Relaxed surfaces of Mg5Li6Cu4Ni14Bi16 (R-3m)

Miller indices refer to the conventional cell with roughly a = 8.5 Å, c = 41.6 Å. A slab's termination, or an adsorbate's site, needn't be the most stable one. Unless it was free, the lattice is the bulk crystal's, which may come from another functional.

A (0001) slab with H added as an adsorbate (32 Bi, 8 Cu, 1 H, 12 Li, 10 Mg and 28 Ni atoms), relaxed in RPBE with the first 73 atoms held:
91
Lattice="8.7168 0 0 0 15.0979 0 0 0 28.8142" pbc="T T F"
Mg 0 0.025 6.316
Cu 4.358 12.278 7.212
Cu 0 5.237 7.297
Bi 0 2.615 7.574
Bi 2.209 13.777 7.581
Bi 6.508 13.777 7.581
Bi 2.358 6.464 7.686
Bi 6.359 6.464 7.686
Bi 4.358 9.668 7.703
Bi 4.358 2.554 8.044
Bi 0 10.025 8.034
Ni 2.057 3.949 8.704
Ni 6.66 3.949 8.704
Ni 2.372 11.308 8.699
Ni 6.345 11.308 8.699
Ni 4.358 14.952 8.704
Ni 0 7.377 8.75
Li 2.028 1.188 9.331
Li 6.689 1.188 9.331
Li 0 12.71 9.367
Li 4.358 5.152 9.508
Li 2.219 8.761 9.587
Li 6.497 8.761 9.587
Cu 4.358 12.567 9.64
Cu 0 5.053 9.703
Ni 2.321 13.769 10.343
Ni 6.395 13.769 10.343
Ni 0 2.675 10.36
Ni 2.046 6.209 10.4
Ni 6.67 6.209 10.4
Ni 4.358 10.223 10.377
Bi 0 0.005 11.23
Bi 4.358 0.165 11.294
Bi 2.3 3.683 11.31
Bi 6.416 3.683 11.31
Bi 4.358 7.542 11.302
Bi 2.04 11.275 11.313
Bi 6.677 11.275 11.313
Bi 0 7.674 11.375
Ni 4.358 12.586 12.112
Ni 0 5.022 12.182
Mg 2.194 13.878 13.124
Mg 6.523 13.878 13.124
Mg 0 2.516 13.157
Mg 4.358 2.516 13.157
Mg 2.194 6.252 13.19
Mg 6.523 6.252 13.19
Mg 0 10.065 13.157
Mg 4.358 10.065 13.157
Ni 0 0.011 14.132
Ni 4.358 7.545 14.202
Bi 0 12.457 14.94
Bi 2.3 1.35 15.005
Bi 6.416 1.35 15.005
Bi 4.358 4.868 15.02
Bi 2.04 8.855 15.001
Bi 6.677 8.855 15.001
Bi 4.358 12.588 15.012
Bi 0 5.027 15.084
Ni 4.358 9.908 15.937
Ni 2.046 13.921 15.915
Ni 6.67 13.921 15.915
Ni 0 2.358 15.954
Ni 2.321 6.361 15.971
Ni 6.395 6.361 15.971
Cu 0 15.078 16.611
Cu 4.358 7.563 16.674
Li 2.219 11.369 16.728
Li 6.497 11.369 16.728
Li 4.358 14.979 16.806
Li 0 7.421 16.947
Li 2.028 3.845 16.983
Li 6.689 3.845 16.983
Ni 2.035 1.117 17.615
Ni 6.682 1.117 17.615
Ni 4.359 5.214 17.628
Ni 2.354 8.765 17.62
Ni 6.362 8.765 17.62
Ni 0 12.756 17.573
Bi 4.358 2.492 18.282
Bi 0 10.092 18.294
Bi 4.358 10.351 18.626
Bi 2.341 13.701 18.626
Bi 6.376 13.701 18.626
Bi 0 2.531 18.718
Bi 2.12 6.289 18.716
Bi 6.598 6.289 18.716
Cu 0 14.981 19.002
Cu 4.359 7.7 19.068
Mg 0.002 5.006 20.523
H 8.712 5.003 22.248

A (0001) slab with H added as an adsorbate (32 Bi, 8 Cu, 1 H, 12 Li, 10 Mg and 28 Ni atoms), relaxed in RPBE with the first 73 atoms held:
91
Lattice="8.7168 0 0 0 15.0979 0 0 0 28.8142" pbc="T T F"
Mg 0 0.025 6.316
Cu 4.358 12.278 7.212
Cu 0 5.237 7.297
Bi 0 2.615 7.574
Bi 2.209 13.777 7.581
Bi 6.508 13.777 7.581
Bi 2.358 6.464 7.686
Bi 6.359 6.464 7.686
Bi 4.358 9.668 7.703
Bi 4.358 2.554 8.044
Bi 0 10.025 8.034
Ni 2.057 3.949 8.704
Ni 6.66 3.949 8.704
Ni 2.372 11.308 8.699
Ni 6.345 11.308 8.699
Ni 4.358 14.952 8.704
Ni 0 7.377 8.75
Li 2.028 1.188 9.331
Li 6.689 1.188 9.331
Li 0 12.71 9.367
Li 4.358 5.152 9.508
Li 2.219 8.761 9.587
Li 6.497 8.761 9.587
Cu 4.358 12.567 9.64
Cu 0 5.053 9.703
Ni 2.321 13.769 10.343
Ni 6.395 13.769 10.343
Ni 0 2.675 10.36
Ni 2.046 6.209 10.4
Ni 6.67 6.209 10.4
Ni 4.358 10.223 10.377
Bi 0 0.005 11.23
Bi 4.358 0.165 11.294
Bi 2.3 3.683 11.31
Bi 6.416 3.683 11.31
Bi 4.358 7.542 11.302
Bi 2.04 11.275 11.313
Bi 6.677 11.275 11.313
Bi 0 7.674 11.375
Ni 4.358 12.586 12.112
Ni 0 5.022 12.182
Mg 2.194 13.878 13.124
Mg 6.523 13.878 13.124
Mg 0 2.516 13.157
Mg 4.358 2.516 13.157
Mg 2.194 6.252 13.19
Mg 6.523 6.252 13.19
Mg 0 10.065 13.157
Mg 4.358 10.065 13.157
Ni 0 0.011 14.132
Ni 4.358 7.545 14.202
Bi 0 12.457 14.94
Bi 2.3 1.35 15.005
Bi 6.416 1.35 15.005
Bi 4.358 4.868 15.02
Bi 2.04 8.855 15.001
Bi 6.677 8.855 15.001
Bi 4.358 12.588 15.012
Bi 0 5.027 15.084
Ni 4.358 9.908 15.937
Ni 2.046 13.921 15.915
Ni 6.67 13.921 15.915
Ni 0 2.358 15.954
Ni 2.321 6.361 15.971
Ni 6.395 6.361 15.971
Cu 0 15.078 16.611
Cu 4.358 7.563 16.674
Li 2.219 11.369 16.728
Li 6.497 11.369 16.728
Li 4.358 14.979 16.806
Li 0 7.421 16.947
Li 2.028 3.845 16.983
Li 6.689 3.845 16.983
Ni 2.058 1.075 17.611
Ni 6.659 1.074 17.611
Ni 4.359 5.178 17.606
Ni 2.364 8.804 17.617
Ni 6.353 8.804 17.616
Ni 0.001 12.762 17.637
Bi 4.359 2.479 18.264
Bi 0 10.052 18.275
Bi 4.359 10.452 18.594
Bi 2.503 13.707 18.599
Bi 6.218 13.707 18.599
Bi 8.716 2.376 18.749
Bi 2.216 6.341 18.739
Bi 6.502 6.34 18.739
Cu 0.003 14.839 19.035
Cu 4.359 7.845 19.105
H 0.002 13.121 19.193
Mg 0.001 4.98 19.969

A (0001) slab (32 Bi, 8 Cu, 12 Li, 10 Mg and 28 Ni atoms), relaxed in RPBE with the first 73 atoms held:
90
Lattice="8.7168 0 0 0 15.0979 0 0 0 28.8142" pbc="T T F"
Mg 0 0.025 6.316
Cu 4.358 12.278 7.212
Cu 0 5.237 7.297
Bi 0 2.615 7.574
Bi 2.209 13.777 7.581
Bi 6.508 13.777 7.581
Bi 2.358 6.464 7.686
Bi 6.359 6.464 7.686
Bi 4.358 9.668 7.703
Bi 4.358 2.554 8.044
Bi 0 10.025 8.034
Ni 2.057 3.949 8.704
Ni 6.66 3.949 8.704
Ni 2.372 11.308 8.699
Ni 6.345 11.308 8.699
Ni 4.358 14.952 8.704
Ni 0 7.377 8.75
Li 2.028 1.188 9.331
Li 6.689 1.188 9.331
Li 0 12.71 9.367
Li 4.358 5.152 9.508
Li 2.219 8.761 9.587
Li 6.497 8.761 9.587
Cu 4.358 12.567 9.64
Cu 0 5.053 9.703
Ni 2.321 13.769 10.343
Ni 6.395 13.769 10.343
Ni 0 2.675 10.36
Ni 2.046 6.209 10.4
Ni 6.67 6.209 10.4
Ni 4.358 10.223 10.377
Bi 0 0.005 11.23
Bi 4.358 0.165 11.294
Bi 2.3 3.683 11.31
Bi 6.416 3.683 11.31
Bi 4.358 7.542 11.302
Bi 2.04 11.275 11.313
Bi 6.677 11.275 11.313
Bi 0 7.674 11.375
Ni 4.358 12.586 12.112
Ni 0 5.022 12.182
Mg 2.194 13.878 13.124
Mg 6.523 13.878 13.124
Mg 0 2.516 13.157
Mg 4.358 2.516 13.157
Mg 2.194 6.252 13.19
Mg 6.523 6.252 13.19
Mg 0 10.065 13.157
Mg 4.358 10.065 13.157
Ni 0 0.011 14.132
Ni 4.358 7.545 14.202
Bi 0 12.457 14.94
Bi 2.3 1.35 15.005
Bi 6.416 1.35 15.005
Bi 4.358 4.868 15.02
Bi 2.04 8.855 15.001
Bi 6.677 8.855 15.001
Bi 4.358 12.588 15.012
Bi 0 5.027 15.084
Ni 4.358 9.908 15.937
Ni 2.046 13.921 15.915
Ni 6.67 13.921 15.915
Ni 0 2.358 15.954
Ni 2.321 6.361 15.971
Ni 6.395 6.361 15.971
Cu 0 15.078 16.611
Cu 4.358 7.563 16.674
Li 2.219 11.369 16.728
Li 6.497 11.369 16.728
Li 4.358 14.979 16.806
Li 0 7.421 16.947
Li 2.028 3.845 16.983
Li 6.689 3.845 16.983
Ni 2.06 1.085 17.613
Ni 6.658 1.085 17.613
Ni 4.358 5.181 17.611
Ni 2.369 8.82 17.616
Ni 6.348 8.82 17.616
Ni 0 12.753 17.568
Bi 4.359 2.481 18.266
Bi 0 10.104 18.287
Bi 4.359 10.461 18.606
Bi 2.355 13.672 18.625
Bi 6.362 13.672 18.625
Bi 0.001 2.421 18.74
Bi 2.21 6.354 18.735
Bi 6.507 6.354 18.734
Cu 0 14.901 19.019
Cu 4.358 7.853 19.107
Mg -0.001 5.008 20
